Relaxed point defects in Nb4AlC2 (Cmcm)

Each is one defect in a periodic cell, named by the atoms that it adds and removes. Nearby atoms may have rearranged, and its site needn't be the most stable one. Unless it was free, the lattice is the bulk crystal's, which may come from another functional.

One Al vacancy (Al9C20Nb40), relaxed in r2SCAN:
69
Lattice="-8.2145 -5.2941 0 16.429 0 0 0 0 11.298" pbc="T T T"
Nb -4.938 -5.29 0.014
Nb 4.938 -5.29 0.014
Nb 6.572 -0.012 0.02
Nb 9.857 -0.012 0.02
C 4.951 -1.47 0.71
C 8.214 -1.47 0.723
C 11.478 -1.47 0.71
C -1.629 -1.401 0.71
C 1.629 -1.401 0.71
Nb -3.256 -2.754 1.219
Nb 0 -2.759 1.204
Nb 3.256 -2.754 1.219
Nb 6.598 -2.816 1.262
Nb 9.831 -2.816 1.262
Al -4.903 -4.152 2.825
Al -1.643 -4.159 2.825
Al 1.643 -4.159 2.825
Al 4.903 -4.152 2.825
Nb 4.923 -0.91 2.825
Nb 8.214 -0.867 2.825
Nb 11.506 -0.91 2.825
Nb 1.504 -0.741 2.825
Nb 14.925 -0.741 2.825
Nb -3.256 -2.754 4.43
Nb 0 -2.759 4.445
Nb 3.256 -2.754 4.43
Nb 6.598 -2.816 4.387
Nb 9.831 -2.816 4.387
C 4.951 -1.47 4.939
C 8.214 -1.47 4.926
C 11.478 -1.47 4.939
C -1.629 -1.401 4.939
C 1.629 -1.401 4.939
Nb -4.938 -5.29 5.635
Nb 4.938 -5.29 5.635
Nb 6.572 -0.012 5.629
Nb 9.857 -0.012 5.629
Nb 0 -0.029 5.758
C -3.283 -3.856 6.323
C 0 -3.859 6.334
C 3.283 -3.856 6.323
C 6.573 -3.854 6.322
C 9.856 -3.854 6.322
Nb 4.934 -2.518 6.833
Nb 8.214 -2.511 6.838
Nb 11.495 -2.518 6.833
Nb -1.643 -2.516 6.852
Nb 1.643 -2.516 6.852
Nb -6.563 -4.385 8.474
Nb -3.286 -4.382 8.474
Nb 0 -4.391 8.474
Nb 3.286 -4.382 8.474
Nb 6.563 -4.385 8.474
Al 0 -1.134 8.474
Al 3.292 -1.144 8.474
Al 6.565 -1.144 8.474
Al 9.864 -1.144 8.474
Al 13.137 -1.144 8.474
Nb -1.643 -2.516 10.095
Nb 1.643 -2.516 10.095
Nb 4.934 -2.518 10.114
Nb 8.214 -2.511 10.109
Nb 11.495 -2.518 10.114
C -3.283 -3.856 10.624
C 0 -3.859 10.613
C 3.283 -3.856 10.624
C 6.573 -3.854 10.625
C 9.856 -3.854 10.625
Nb 0 -0.029 11.189
